Relaxed structures: β-Al0.5In0.25Ga1.25O3/β-In0.25Ga1.75O3 on β-Al0.5In0.25Ga1.25O3(001)

Each layer is strained to the substrate's lattice, and an alloy is one ordered cell. In a superlattice, the layers' middles were held while the interfaces relaxed.

A superlattice of the two layers (Al5Ga30In5O60), relaxed in r2SCAN:
100
Lattice="12.324 0 0 0 3.054 0 5.5542 0 28.5407" pbc="T T T"
O 8.105 1.527 0.466
O 1.843 0 0.68
Ga 4.616 1.527 1.078
Ga 11.017 0 1.233
O 5.6 0 1.374
O 12.015 1.527 1.482
In 7.695 0 1.806
Al 1.505 1.527 1.794
O 3.32 1.527 2.418
O 9.739 0 2.604
O 1.325 0 3.153
O 7.639 1.527 3.353
Ga 3.21 0 3.818
Al 9.533 1.527 3.982
O 5.15 0 4.13
O 11.376 1.527 4.253
Ga 12.365 0 4.537
Ga 6.135 1.527 4.455
O 2.866 1.527 4.97
O 9.254 0 5.079
O 6.757 1.527 6.148
O 12.794 0 6.337
Ga 3.259 1.527 6.756
Ga 9.651 0 6.882
O 4.244 0 7.044
O 10.646 1.527 7.157
In 6.338 0 7.485
Al 12.46 1.527 7.455
O 1.954 1.527 8.083
O 8.383 0 8.27
O 12.288 0 8.82
O 6.281 1.527 9.027
Ga 1.845 0 9.485
Al 8.178 1.527 9.649
O 3.789 0 9.795
O 10.017 1.527 9.927
Ga 4.775 1.527 10.124
Ga 11.008 0 10.207
O 13.826 1.527 10.637
O 7.899 0 10.745
O 5.389 1.527 11.817
O 11.441 0 12.008
Ga 14.212 1.527 12.427
Ga 8.307 0 12.543
O 2.867 0 12.712
O 9.296 1.527 12.836
Al 11.114 1.527 13.131
In 4.955 0 13.152
O 12.923 1.527 13.769
O 7.018 0 13.908
O 10.947 0 14.491
O 4.851 1.527 14.679
Ga 12.813 0 15.178
Ga 6.815 1.527 15.331
O 14.737 0 15.502
O 8.721 1.527 15.646
Ga 3.397 1.527 15.832
Ga 9.705 0 15.901
O 12.462 1.527 16.339
O 6.482 0 16.478
O 4.024 1.527 17.526
O 10.165 0 17.694
Ga 12.862 1.527 18.132
Ga 6.907 0 18.267
O 13.845 0 18.418
O 7.888 1.527 18.535
In 15.92 0 18.87
Ga 9.769 1.527 18.866
O 11.641 1.527 19.54
O 5.648 0 19.648
O 9.609 0 20.272
O 15.826 1.527 20.406
Ga 11.493 0 20.933
Ga 5.451 1.527 21.069
O 13.413 0 21.256
O 7.363 1.527 21.377
Ga 14.39 1.527 21.581
Ga 8.342 0 21.654
O 11.131 1.527 22.09
O 5.13 0 22.222
O 15.014 1.527 23.278
O 8.81 0 23.441
Ga 11.516 1.527 23.882
Ga 5.557 0 24.014
O 12.498 0 24.168
O 6.539 1.527 24.277
In 14.576 0 24.619
Ga 8.416 1.527 24.615
O 10.29 1.527 25.285
O 16.624 0 25.398
O 8.256 0 26.025
O 14.481 1.527 26.155
Ga 10.137 0 26.672
Ga 16.434 1.527 26.826
O 12.056 0 26.996
O 6.02 1.527 27.113
Ga 13.035 1.527 27.312
Ga 6.992 0 27.419
O 9.775 1.527 27.833
O 16.12 0 27.982
